Relaxed structures: P63/mcm Y5Si3(0001) on P-6m2 TaN(10-10)

2 cells of Y5Si3(0001) on 15 of TaN(10-10), with [11-20] along [0001]; the film is strained by +2.4% and +0.3% in the plane and −0.8% along its normal. The learned potential PET-MAD placed the film on the substrate, for up to three pairs of terminations. DFT then relaxed up to 6 Å on each side of the interface, with the rest of the substrate held and the rest of the film rigid, and the same atoms of each slab alone.

The interface (75 N, 24 Si, 75 Ta and 40 Y atoms), relaxed in r2SCAN+rVV10:
214
Lattice="8.6423 0 0 0 14.6525 0 0 0 38.4" pbc="T T F"
Ta 0.001 0.002 7.407
Ta 2.881 0.002 7.407
Ta 5.762 0.002 7.407
Ta 0.001 2.932 7.407
Ta 2.881 2.932 7.407
Ta 5.762 2.932 7.407
Ta 0.001 5.863 7.407
Ta 2.881 5.863 7.407
Ta 5.762 5.863 7.407
Ta 0.001 8.793 7.407
Ta 2.881 8.793 7.407
Ta 5.762 8.793 7.407
Ta 0.001 11.724 7.407
Ta 2.881 11.724 7.407
Ta 5.762 11.724 7.407
N 1.439 1.467 8.241
N 4.32 1.467 8.241
N 7.2 1.467 8.241
N 1.439 4.397 8.241
N 4.32 4.397 8.241
N 7.2 4.397 8.241
N 1.439 7.328 8.241
N 4.32 7.328 8.241
N 7.2 7.328 8.241
N 1.439 10.258 8.241
N 4.32 10.258 8.241
N 7.2 10.258 8.241
N 1.439 13.189 8.241
N 4.32 13.189 8.241
N 7.2 13.189 8.241
Ta 0.002 1.466 9.925
Ta 2.883 1.466 9.925
Ta 5.763 1.466 9.925
Ta 0.002 4.396 9.925
Ta 2.883 4.396 9.925
Ta 5.763 4.396 9.925
Ta 0.002 7.327 9.925
Ta 2.883 7.327 9.925
Ta 5.763 7.327 9.925
Ta 0.002 10.257 9.925
Ta 2.883 10.257 9.925
Ta 5.763 10.257 9.925
Ta 0.002 13.188 9.925
Ta 2.883 13.188 9.925
Ta 5.763 13.188 9.925
N 1.438 -0.001 10.775
N 4.319 -0.001 10.775
N 7.199 -0.001 10.775
N 1.438 2.929 10.775
N 4.319 2.929 10.775
N 7.199 2.929 10.775
N 1.438 5.86 10.775
N 4.319 5.86 10.775
N 7.199 5.86 10.775
N 1.438 8.79 10.775
N 4.319 8.79 10.775
N 7.199 8.79 10.775
N 1.438 11.721 10.775
N 4.319 11.721 10.775
N 7.199 11.721 10.775
Ta 0 0 12.458
Ta 2.881 0 12.458
Ta 5.761 0 12.458
Ta 0 2.93 12.458
Ta 2.881 2.93 12.458
Ta 5.761 2.93 12.458
Ta 0 5.861 12.458
Ta 2.881 5.861 12.458
Ta 5.761 5.861 12.458
Ta 0 8.791 12.458
Ta 2.881 8.791 12.458
Ta 5.761 8.791 12.458
Ta 0 11.722 12.458
Ta 2.881 11.722 12.458
Ta 5.761 11.722 12.458
N 1.44 1.465 13.304
N 4.321 1.465 13.304
N 7.202 1.465 13.304
N 1.44 4.396 13.304
N 4.321 4.396 13.304
N 7.202 4.396 13.304
N 1.44 7.326 13.304
N 4.321 7.326 13.304
N 7.202 7.326 13.304
N 1.44 10.257 13.304
N 4.321 10.257 13.304
N 7.202 10.257 13.304
N 1.44 13.187 13.304
N 4.321 13.187 13.304
N 7.202 13.187 13.304
Ta 2.879 1.47 14.987
Ta 5.762 1.466 14.992
Ta 8.64 1.468 14.991
Ta 0 4.399 15.001
Ta 2.882 4.398 15.004
Ta 5.762 4.398 15.004
Ta 0 7.322 15.007
Ta 2.885 7.316 15.008
Ta 5.764 7.325 15.02
Ta 0 10.247 14.996
Ta 5.762 10.25 15.02
Ta 2.886 10.253 15.003
Ta 2.883 13.18 14.988
Ta 5.761 13.181 15.001
Ta 8.641 13.187 14.985
N 1.432 0.006 15.817
N 4.322 0.004 15.827
N 7.205 -0.001 15.825
N 1.433 2.934 15.84
N 4.316 2.925 15.846
N 7.207 2.936 15.835
N 1.452 11.707 15.835
N 7.19 11.713 15.838
N 1.44 5.856 15.859
N 4.327 5.851 15.868
N 7.204 5.861 15.859
N 1.444 8.786 15.854
N 4.333 8.782 15.863
N 7.2 8.789 15.875
N 4.325 11.713 15.862
Ta 5.763 0.005 17.528
Ta 2.867 2.919 17.529
Ta 5.758 2.911 17.536
Ta 2.896 8.756 17.515
Ta 0.025 11.737 17.483
Ta 0.009 14.648 17.537
Ta 2.868 14.632 17.481
Ta 0.004 2.928 17.55
Ta 0.007 5.847 17.561
Ta 2.89 5.815 17.596
Ta 5.762 5.86 17.574
Ta 5.771 8.784 17.638
Ta 8.639 8.803 17.566
Ta 2.874 11.738 17.574
Ta 5.746 11.701 17.594
N 7.209 13.17 18.145
N 1.464 1.45 18.217
N 7.223 1.486 18.195
N 7.185 4.379 18.246
N 1.467 7.313 18.232
N 1.418 13.204 18.176
N 4.287 13.242 18.214
N 4.304 4.343 18.293
N 1.405 4.39 18.313
N 4.335 7.278 18.302
N 7.246 7.31 18.281
N 4.274 10.238 18.27
N 7.262 10.286 18.286
N 4.324 1.465 18.372
N 1.441 10.263 18.372
Si 6.988 13.387 19.93
Si 1.538 1.67 20.038
Si 1.75 7.242 20.026
Si 6.821 4.476 20.058
Y 3.171 9.818 20.337
Y 4.148 14.451 20.312
Y 7.136 1.579 20.426
Y 4.161 3.287 20.362
Y 8.428 10.61 20.388
Y 7.632 7.159 20.581
Y 4.456 6.66 20.664
Y 1.062 4.419 20.75
Si 5.789 9.167 21.139
Si 2.667 12.3 21.217
Y 0.599 14.017 21.559
Y 5.499 11.849 21.768
Si 3.419 4.761 22.944
Y 6.293 3.81 23.131
Y 1.853 7.377 23.122
Si 4.286 9.18 23.129
Si 3.409 13.584 23.191
Si 8.513 1.825 23.259
Y 2.928 1.862 23.253
Si 7.811 12.05 23.44
Y 6.139 0.138 23.493
Si 7.864 6.299 23.453
Y 7.354 9.151 23.544
Y 1.883 10.949 23.535
Y 0.836 4.274 24.822
Y 5.162 6.73 24.824
Y 5.157 11.6 24.822
Y 0.841 14.056 24.824
Y 4.096 0.034 26.381
Si 1.804 1.839 26.434
Y 7.289 1.838 26.372
Y 4.098 3.641 26.38
Si 6.838 4.695 26.439
Si 2.517 6.308 26.435
Y 8.417 7.36 26.381
Y 2.968 9.164 26.372
Si 6.125 9.165 26.434
Y 8.419 10.967 26.38
Si 2.517 12.021 26.439
Si 6.838 13.635 26.435
Y 0.841 4.276 27.975
Y 5.154 6.724 27.977
Y 5.162 11.602 27.975
Y 0.833 14.051 27.977
Y 6.224 0.036 29.374
Y 3.026 1.839 29.402
Y 6.222 3.643 29.378
Y 1.903 7.362 29.374
Y 7.347 9.165 29.402
Y 1.901 10.969 29.378
Si 8.631 1.836 29.651
Si 3.421 4.785 29.678
Si 7.747 6.219 29.662
Si 4.309 9.162 29.651
Si 7.742 12.111 29.678
Si 3.425 13.545 29.662
Y 0.83 4.281 31.074
Y 5.165 6.727 31.075
Y 5.151 11.607 31.074
Y 0.844 14.053 31.075

The strained slab of P63/mcm Y5Si3(0001) alone (24 Si and 40 Y atoms), relaxed in r2SCAN+rVV10:
64
Lattice="8.6423 0 0 0 14.6525 0 0 0 24" pbc="T T F"
Si 1.944 1.727 6.621
Y 7.475 1.727 6.569
Y 4.035 3.675 6.591
Y 8.357 7.106 6.591
Y 3.154 9.053 6.569
Si 6.265 9.053 6.621
Y 8.357 11.001 6.591
Y 4.036 14.432 6.591
Si 6.796 4.488 6.662
Si 2.475 6.292 6.663
Si 2.474 11.814 6.662
Si 6.796 13.618 6.663
Y 0.854 4.147 7.831
Y 5.175 6.633 7.831
Y 5.175 11.473 7.831
Y 0.854 13.96 7.831
Y 3.043 1.727 9.569
Si 8.57 1.727 9.583
Y 6.24 3.54 9.577
Si 3.489 4.614 9.582
Si 7.81 6.166 9.581
Y 1.92 7.239 9.578
Si 4.249 9.053 9.583
Y 7.364 9.053 9.569
Y 1.919 10.866 9.577
Si 7.81 11.94 9.582
Si 3.489 13.493 9.581
Y 6.241 14.566 9.578
Y 0.856 4.162 11.149
Y 5.177 11.489 11.149
Y 5.182 6.618 11.151
Y 0.861 13.944 11.151
Y 7.31 1.726 12.699
Y 4.118 3.529 12.707
Y 8.438 7.248 12.708
Y 2.989 9.052 12.699
Y 8.439 10.855 12.707
Y 4.116 14.575 12.708
Si 1.824 1.727 12.761
Si 6.858 4.583 12.766
Si 2.538 6.197 12.762
Si 6.145 9.053 12.761
Si 2.537 11.909 12.766
Si 6.859 13.523 12.762
Y 0.861 4.164 14.302
Y 5.175 6.613 14.303
Y 5.182 11.49 14.302
Y 0.853 13.939 14.303
Y 3.046 1.728 15.729
Y 6.243 3.531 15.704
Y 1.923 7.251 15.7
Y 7.367 9.054 15.729
Y 1.921 10.857 15.704
Y 6.244 14.577 15.7
Si 0.009 1.724 15.978
Si 3.441 4.673 16.005
Si 7.767 6.107 15.989
Si 4.33 9.05 15.978
Si 7.762 12 16.005
Si 3.446 13.433 15.989
Y 0.85 4.17 17.401
Y 5.185 6.615 17.402
Y 5.171 11.496 17.401
Y 0.864 13.941 17.402

The interface (75 N, 24 Si, 75 Ta and 40 Y atoms), relaxed in r2SCAN+rVV10:
214
Lattice="8.6423 0 0 0 14.6525 0 0 0 38.4" pbc="T T F"
Ta 0.001 0.002 7.301
Ta 2.881 0.002 7.301
Ta 5.762 0.002 7.301
Ta 0.001 2.932 7.301
Ta 2.881 2.932 7.301
Ta 5.762 2.932 7.301
Ta 0.001 5.863 7.301
Ta 2.881 5.863 7.301
Ta 5.762 5.863 7.301
Ta 0.001 8.793 7.301
Ta 2.881 8.793 7.301
Ta 5.762 8.793 7.301
Ta 0.001 11.724 7.301
Ta 2.881 11.724 7.301
Ta 5.762 11.724 7.301
N 1.439 1.467 8.135
N 4.32 1.467 8.135
N 7.2 1.467 8.135
N 1.439 4.397 8.135
N 4.32 4.397 8.135
N 7.2 4.397 8.135
N 1.439 7.328 8.135
N 4.32 7.328 8.135
N 7.2 7.328 8.135
N 1.439 10.258 8.135
N 4.32 10.258 8.135
N 7.2 10.258 8.135
N 1.439 13.189 8.135
N 4.32 13.189 8.135
N 7.2 13.189 8.135
Ta 0.002 1.466 9.819
Ta 2.883 1.466 9.819
Ta 5.763 1.466 9.819
Ta 0.002 4.396 9.819
Ta 2.883 4.396 9.819
Ta 5.763 4.396 9.819
Ta 0.002 7.327 9.819
Ta 2.883 7.327 9.819
Ta 5.763 7.327 9.819
Ta 0.002 10.257 9.819
Ta 2.883 10.257 9.819
Ta 5.763 10.257 9.819
Ta 0.002 13.188 9.819
Ta 2.883 13.188 9.819
Ta 5.763 13.188 9.819
N 1.438 -0.001 10.67
N 4.319 -0.001 10.67
N 7.199 -0.001 10.67
N 1.438 2.929 10.67
N 4.319 2.929 10.67
N 7.199 2.929 10.67
N 1.438 5.86 10.67
N 4.319 5.86 10.67
N 7.199 5.86 10.67
N 1.438 8.79 10.67
N 4.319 8.79 10.67
N 7.199 8.79 10.67
N 1.438 11.721 10.67
N 4.319 11.721 10.67
N 7.199 11.721 10.67
Ta 0 0 12.352
Ta 2.881 0 12.352
Ta 5.761 0 12.352
Ta 0 2.93 12.352
Ta 2.881 2.93 12.352
Ta 5.761 2.93 12.352
Ta 0 5.861 12.352
Ta 2.881 5.861 12.352
Ta 5.761 5.861 12.352
Ta 0 8.791 12.352
Ta 2.881 8.791 12.352
Ta 5.761 8.791 12.352
Ta 0 11.722 12.352
Ta 2.881 11.722 12.352
Ta 5.761 11.722 12.352
N 1.44 1.465 13.198
N 4.321 1.465 13.198
N 7.202 1.465 13.198
N 1.44 4.396 13.198
N 4.321 4.396 13.198
N 7.202 4.396 13.198
N 1.44 7.326 13.198
N 4.321 7.326 13.198
N 7.202 7.326 13.198
N 1.44 10.257 13.198
N 4.321 10.257 13.198
N 7.202 10.257 13.198
N 1.44 13.187 13.198
N 4.321 13.187 13.198
N 7.202 13.187 13.198
Ta 2.881 1.462 14.883
Ta 5.765 1.468 14.9
Ta 8.64 1.47 14.905
Ta 2.88 4.392 14.872
Ta 5.768 4.393 14.908
Ta 8.637 4.393 14.917
Ta 2.881 7.328 14.877
Ta 5.765 7.319 14.896
Ta 8.64 7.317 14.902
Ta 0 10.261 14.901
Ta 2.881 10.26 14.894
Ta 5.763 10.259 14.894
Ta 0 13.18 14.904
Ta 2.881 13.18 14.893
Ta 5.764 13.182 14.896
N 4.322 0 15.725
N 1.424 2.928 15.738
N 4.335 2.925 15.726
N 1.421 5.859 15.729
N 4.337 5.862 15.715
N 1.443 8.787 15.73
N 4.319 8.786 15.721
N 7.205 8.789 15.74
N 4.324 11.718 15.736
N 1.44 14.651 15.734
N 7.205 14.65 15.743
N 7.204 2.926 15.773
N 7.204 5.863 15.773
N 1.437 11.719 15.755
N 7.205 11.718 15.769
Ta 2.885 5.827 17.349
Ta 0.025 0.011 17.427
Ta 5.739 0.006 17.422
Ta 2.885 2.957 17.376
Ta 0.028 8.778 17.413
Ta 2.886 8.801 17.438
Ta 5.735 8.78 17.41
Ta 2.886 14.625 17.424
Ta 5.762 2.934 17.493
Ta 8.641 2.931 17.516
Ta 5.761 5.853 17.486
Ta 8.641 5.858 17.514
Ta 0.017 11.713 17.489
Ta 2.886 11.715 17.486
Ta 5.742 11.714 17.464
N 1.46 4.401 18.148
N 4.297 4.403 18.081
N 1.442 10.234 18.136
N 4.332 10.249 18.094
N 1.44 13.197 18.145
N 4.329 13.184 18.09
N 7.194 1.388 18.214
N 1.504 1.474 18.183
N 4.275 1.479 18.176
N 7.196 4.393 18.15
N 1.503 7.305 18.179
N 4.274 7.297 18.168
N 7.195 7.405 18.23
N 7.198 10.208 18.185
N 7.2 13.203 18.172
Y 2.912 1.735 20.141
Y 2.905 6.807 20.118
Y 7.221 9.143 20.217
Y 7.227 14.022 20.261
Si 3.859 4.242 21.836
Si 4.6 8.704 21.838
Si 4.601 14.441 21.844
Si 0.287 1.386 21.879
Si 0.281 7.111 21.867
Si 8.152 11.578 21.862
Y 6.152 2.401 22.031
Y 0.812 4.251 21.951
Y 6.153 6.087 22.025
Y 1.809 9.728 22.001
Y 5.082 11.572 22.042
Y 1.812 13.419 21.988
Y 2.913 1.807 23.419
Y 2.917 6.677 23.41
Y 7.236 9.133 23.43
Y 7.233 14.011 23.435
Si 5.548 1.387 25.012
Y 8.306 2.431 25.029
Si 1.974 4.244 25.006
Y 8.306 6.053 25.026
Si 5.548 7.098 25.004
Si 1.226 8.702 24.993
Y 3.974 9.746 25.044
Y 0.773 11.569 25.034
Si 6.276 11.567 25.02
Y 3.972 13.387 25.046
Si 1.228 14.434 25.002
Y 5.101 4.242 25.059
Y 2.915 1.807 26.6
Y 2.91 6.677 26.598
Y 7.236 9.133 26.6
Y 7.231 14.003 26.598
Y 6.159 2.412 28.15
Y 0.75 4.241 28.148
Y 6.158 6.074 28.148
Y 1.837 9.739 28.15
Y 5.071 11.567 28.148
Y 1.837 13.4 28.148
Si 0.265 1.391 28.168
Si 3.883 4.242 28.173
Si 0.265 7.092 28.171
Si 4.586 8.717 28.168
Si 8.204 11.569 28.173
Si 4.586 14.418 28.171
Y 2.912 1.818 29.873
Y 2.915 6.661 29.871
Y 7.234 9.145 29.873
Y 7.236 13.988 29.871
Si 5.634 1.504 31.063
Y 8.392 2.265 31.129
Si 1.793 4.24 31.091
Y 4.904 4.239 31.15
Y 8.393 6.222 31.126
Si 5.632 6.972 31.066
Si 1.312 8.831 31.063
Y 4.071 9.591 31.129
Y 0.583 11.566 31.15
Si 6.114 11.566 31.091
Y 4.072 13.549 31.126
Si 1.311 14.299 31.066

The strained slab of P63/mcm Y5Si3(0001) alone (24 Si and 40 Y atoms), relaxed in r2SCAN+rVV10:
64
Lattice="8.6423 0 0 0 14.6525 0 0 0 24" pbc="T T F"
Y 2.917 1.798 6.536
Y 2.912 6.605 6.536
Y 7.238 9.123 6.536
Y 7.235 13.931 6.536
Si 0.325 1.294 7.921
Si 0.325 7.109 7.925
Si 4.646 8.62 7.921
Si 4.646 14.436 7.925
Si 3.845 4.202 7.975
Si 8.166 11.528 7.975
Y 6.168 2.343 8.322
Y 0.823 4.201 8.296
Y 6.168 6.06 8.319
Y 1.847 9.669 8.322
Y 5.144 11.527 8.296
Y 1.848 13.386 8.319
Y 2.952 1.751 9.657
Y 2.954 6.651 9.656
Y 7.273 9.077 9.657
Y 7.276 13.978 9.656
Si 5.579 1.34 11.238
Si 1.99 4.201 11.227
Si 5.579 7.062 11.24
Si 1.258 8.667 11.238
Si 6.312 11.527 11.226
Si 1.258 14.388 11.239
Y 8.323 2.395 11.318
Y 5.122 4.201 11.322
Y 8.322 6.007 11.315
Y 4.002 9.721 11.318
Y 0.801 11.527 11.322
Y 4.001 13.333 11.315
Y 2.933 6.636 12.849
Y 7.254 13.963 12.849
Y 2.938 1.766 12.851
Y 7.259 9.092 12.851
Si 0.287 1.35 14.42
Y 6.181 2.372 14.401
Y 0.772 4.2 14.399
Si 3.905 4.202 14.424
Y 6.181 6.033 14.399
Si 0.288 7.051 14.422
Si 4.608 8.677 14.42
Y 1.86 9.698 14.401
Y 5.093 11.526 14.399
Si 8.227 11.528 14.424
Y 1.859 13.359 14.399
Si 4.609 14.377 14.422
Y 2.935 1.778 16.124
Y 2.937 6.621 16.122
Y 7.256 9.104 16.124
Y 7.258 13.947 16.122
Si 5.656 1.464 17.314
Si 1.816 4.2 17.342
Si 5.655 6.932 17.318
Si 1.335 8.79 17.314
Si 6.137 11.526 17.342
Si 1.334 14.258 17.318
Y 8.415 2.224 17.38
Y 4.926 4.199 17.401
Y 8.416 6.182 17.377
Y 4.094 9.551 17.38
Y 0.605 11.525 17.401
Y 4.095 13.508 17.377

The interface (75 N, 24 Si, 75 Ta and 40 Y atoms), relaxed in r2SCAN+rVV10:
214
Lattice="8.6423 0 0 0 14.6525 0 0 0 38.4" pbc="T T F"
Ta 0.001 0.002 6.773
Ta 2.881 0.002 6.773
Ta 5.762 0.002 6.773
Ta 0.001 2.932 6.773
Ta 2.881 2.932 6.773
Ta 5.762 2.932 6.773
Ta 0.001 5.863 6.773
Ta 2.881 5.863 6.773
Ta 5.762 5.863 6.773
Ta 0.001 8.793 6.773
Ta 2.881 8.793 6.773
Ta 5.762 8.793 6.773
Ta 0.001 11.724 6.773
Ta 2.881 11.724 6.773
Ta 5.762 11.724 6.773
N 1.439 1.467 7.608
N 4.32 1.467 7.608
N 7.2 1.467 7.608
N 1.439 4.397 7.608
N 4.32 4.397 7.608
N 7.2 4.397 7.608
N 1.439 7.328 7.608
N 4.32 7.328 7.608
N 7.2 7.328 7.608
N 1.439 10.258 7.608
N 4.32 10.258 7.608
N 7.2 10.258 7.608
N 1.439 13.189 7.608
N 4.32 13.189 7.608
N 7.2 13.189 7.608
Ta 0.002 1.466 9.291
Ta 2.883 1.466 9.291
Ta 5.763 1.466 9.291
Ta 0.002 4.396 9.291
Ta 2.883 4.396 9.291
Ta 5.763 4.396 9.291
Ta 0.002 7.327 9.291
Ta 2.883 7.327 9.291
Ta 5.763 7.327 9.291
Ta 0.002 10.257 9.291
Ta 2.883 10.257 9.291
Ta 5.763 10.257 9.291
Ta 0.002 13.188 9.291
Ta 2.883 13.188 9.291
Ta 5.763 13.188 9.291
N 1.438 -0.001 10.142
N 4.319 -0.001 10.142
N 7.199 -0.001 10.142
N 1.438 2.929 10.142
N 4.319 2.929 10.142
N 7.199 2.929 10.142
N 1.438 5.86 10.142
N 4.319 5.86 10.142
N 7.199 5.86 10.142
N 1.438 8.79 10.142
N 4.319 8.79 10.142
N 7.199 8.79 10.142
N 1.438 11.721 10.142
N 4.319 11.721 10.142
N 7.199 11.721 10.142
Ta 0 0 11.825
Ta 2.881 0 11.825
Ta 5.761 0 11.825
Ta 0 2.93 11.825
Ta 2.881 2.93 11.825
Ta 5.761 2.93 11.825
Ta 0 5.861 11.825
Ta 2.881 5.861 11.825
Ta 5.761 5.861 11.825
Ta 0 8.791 11.825
Ta 2.881 8.791 11.825
Ta 5.761 8.791 11.825
Ta 0 11.722 11.825
Ta 2.881 11.722 11.825
Ta 5.761 11.722 11.825
N 1.44 1.465 12.671
N 4.321 1.465 12.671
N 7.202 1.465 12.671
N 1.44 4.396 12.671
N 4.321 4.396 12.671
N 7.202 4.396 12.671
N 1.44 7.326 12.671
N 4.321 7.326 12.671
N 7.202 7.326 12.671
N 1.44 10.257 12.671
N 4.321 10.257 12.671
N 7.202 10.257 12.671
N 1.44 13.187 12.671
N 4.321 13.187 12.671
N 7.202 13.187 12.671
Ta 0.002 7.33 14.348
Ta 5.756 7.339 14.343
Ta 0 10.253 14.349
Ta 0.004 13.19 14.349
Ta 0 1.47 14.365
Ta 2.886 1.462 14.383
Ta 5.76 1.462 14.395
Ta 0.001 4.391 14.359
Ta 2.878 4.401 14.378
Ta 5.757 4.38 14.353
Ta 2.878 7.322 14.375
Ta 2.886 10.255 14.37
Ta 5.759 10.259 14.38
Ta 2.89 13.192 14.385
Ta 5.76 13.191 14.394
N 7.209 5.856 15.148
N 1.462 0.008 15.208
N 7.189 0.006 15.22
N 1.438 2.935 15.22
N 4.322 2.931 15.237
N 7.193 2.932 15.232
N 1.447 5.858 15.206
N 4.294 5.864 15.202
N 1.443 8.788 15.192
N 4.318 8.79 15.232
N 7.196 8.8 15.197
N 1.457 11.719 15.18
N 7.189 11.714 15.204
N 4.328 0.001 15.278
N 4.33 11.721 15.251
Ta 5.773 5.903 16.757
Ta 0.002 11.689 16.841
Ta 2.851 2.942 16.901
Ta 8.634 2.946 16.933
Ta 8.628 5.895 16.863
Ta 0.004 8.769 16.9
Ta 2.85 8.793 16.911
Ta 5.771 8.784 16.932
Ta 2.89 11.684 16.93
Ta 0.008 14.646 16.867
Ta 2.892 0.021 16.99
Ta 5.786 0.002 17.002
Ta 5.772 2.949 16.966
Ta 2.862 5.867 16.994
Ta 5.783 11.707 16.966
N 7.18 7.301 17.535
N 1.457 13.167 17.497
N 1.42 7.325 17.582
N 1.394 10.258 17.563
N 7.289 13.171 17.587
N 1.393 1.484 17.66
N 4.303 1.543 17.726
N 7.242 1.453 17.684
N 1.39 4.427 17.697
N 4.336 4.362 17.715
N 7.206 4.485 17.683
N 4.322 10.202 17.733
N 7.223 10.23 17.673
N 4.341 13.152 17.75
N 4.345 7.325 17.76
Y 5.611 5.513 19.421
Y 0.928 12.924 19.556
Y 8.301 1.265 19.8
Y 0.413 4.83 19.843
Y 3.804 2.615 19.895
Y 4.05 8.482 19.986
Y 7.722 10.216 19.952
Y 4.279 12.595 20.081
Si 2.938 5.709 20.914
Si 2.128 10.553 20.939
Si 2.551 0.209 20.99
Si 6.564 3.166 20.999
Si 6.806 7.735 21.018
Si 6.998 12.983 21.026
Y 1.028 7.899 22.133
Y 5.519 0.6 22.264
Y 5.463 5.479 22.428
Y 0.946 12.793 22.461
Y 2.193 1.195 23.877
Y 7.582 3.051 23.938
Y 2.21 4.899 23.868
Y 3.192 10.378 23.881
Si 4.512 3.019 24.034
Si 8.082 5.938 24.035
Si 3.692 7.508 23.997
Y 6.498 8.523 23.954
Y 6.471 12.22 23.969
Si 3.727 13.258 24
Si 8.027 0.183 24.09
Si 0.15 10.341 24.056
Y 5.423 0.615 25.559
Y 5.418 5.485 25.557
Y 1.101 7.941 25.559
Y 1.097 12.811 25.557
Y 0.034 1.241 27.105
Y 3.232 3.045 27.093
Si 6.393 3.089 27.149
Y 0.036 4.858 27.099
Si 2.808 5.881 27.147
Y 4.355 8.567 27.105
Si 2.071 10.415 27.149
Y 7.553 10.371 27.093
Y 4.358 12.184 27.099
Si 7.129 13.207 27.147
Si 2.74 0.178 27.153
Si 7.062 7.505 27.153
Y 5.422 0.618 28.599
Y 1.101 7.944 28.599
Y 5.415 5.47 28.864
Y 1.093 12.796 28.864
Y 2.132 1.164 30.068
Y 7.568 3.108 30.083
Y 2.237 4.859 30.061
Y 6.454 8.49 30.068
Y 3.247 10.435 30.083
Y 6.558 12.185 30.061
Si 7.93 0.254 30.22
Si 4.455 2.906 30.229
Si 8.19 5.972 30.213
Si 3.609 7.581 30.22
Si 0.134 10.233 30.229
Si 3.869 13.298 30.213
Y 5.422 0.603 31.655
Y 1.101 7.929 31.655

The strained slab of P63/mcm Y5Si3(0001) alone (24 Si and 40 Y atoms), relaxed in r2SCAN+rVV10:
64
Lattice="8.6423 0 0 0 14.6525 0 0 0 25.6" pbc="T T F"
Y 5.424 5.494 6.631
Y 1.103 12.82 6.631
Si 2.647 0.136 8.087
Si 6.396 3.18 8.078
Si 2.909 5.822 8.068
Si 6.969 7.462 8.087
Si 2.075 10.506 8.079
Si 7.231 13.148 8.067
Y 8.589 1.198 8.293
Y 3.338 2.985 8.269
Y 0.039 4.964 8.284
Y 4.268 8.524 8.293
Y 7.659 10.312 8.269
Y 4.36 12.291 8.284
Y 5.433 0.619 9.51
Y 1.111 7.945 9.51
Y 5.423 5.479 9.743
Y 1.101 12.805 9.743
Si 8.034 0.201 11.212
Si 4.471 3.015 11.202
Si 8.088 5.923 11.197
Si 3.713 7.527 11.211
Si 0.15 10.342 11.202
Si 3.767 13.249 11.197
Y 2.165 1.227 11.261
Y 7.599 3.053 11.269
Y 2.174 4.859 11.25
Y 6.486 8.553 11.261
Y 3.277 10.379 11.268
Y 6.495 12.186 11.25
Y 5.424 0.612 12.805
Y 5.419 5.482 12.803
Y 1.103 7.938 12.805
Y 1.098 12.809 12.803
Y 3.233 3.042 14.339
Y 0.038 4.855 14.344
Y 7.554 10.368 14.339
Y 4.359 12.181 14.344
Si 2.741 0.176 14.399
Y 0.035 1.239 14.35
Si 6.394 3.086 14.395
Si 2.809 5.878 14.393
Si 7.063 7.502 14.399
Y 4.356 8.565 14.35
Si 2.073 10.412 14.395
Si 7.13 13.205 14.393
Y 5.423 0.615 15.844
Y 1.102 7.941 15.844
Y 5.416 5.468 16.11
Y 1.095 12.794 16.11
Y 2.134 1.161 17.313
Y 7.569 3.106 17.329
Y 2.238 4.856 17.307
Y 6.455 8.488 17.313
Y 3.248 10.432 17.329
Y 6.559 12.183 17.307
Si 7.931 0.252 17.465
Si 4.456 2.904 17.475
Si 8.191 5.969 17.459
Si 3.61 7.578 17.465
Si 0.135 10.23 17.475
Si 3.87 13.295 17.459
Y 5.423 0.601 18.901
Y 1.102 7.927 18.901
